Relaxed crystal structures

Sr2FeOsO6 (P4/m), relaxed in r2SCAN+U:
{"group": "P4/m", "cell": {"a": 5.608, "c": 3.894}, "sites": [["Sr", "2f", 0, 0.5, 0.5], ["Fe", "1a", 0, 0, 0], ["Os", "1c", 0.5, 0.5, 0], ["O", "1b", 0, 0, 0.5], ["O", "1d", 0.5, 0.5, 0.5], ["O", "4j", 0.2835, 0.2287, 0]]}
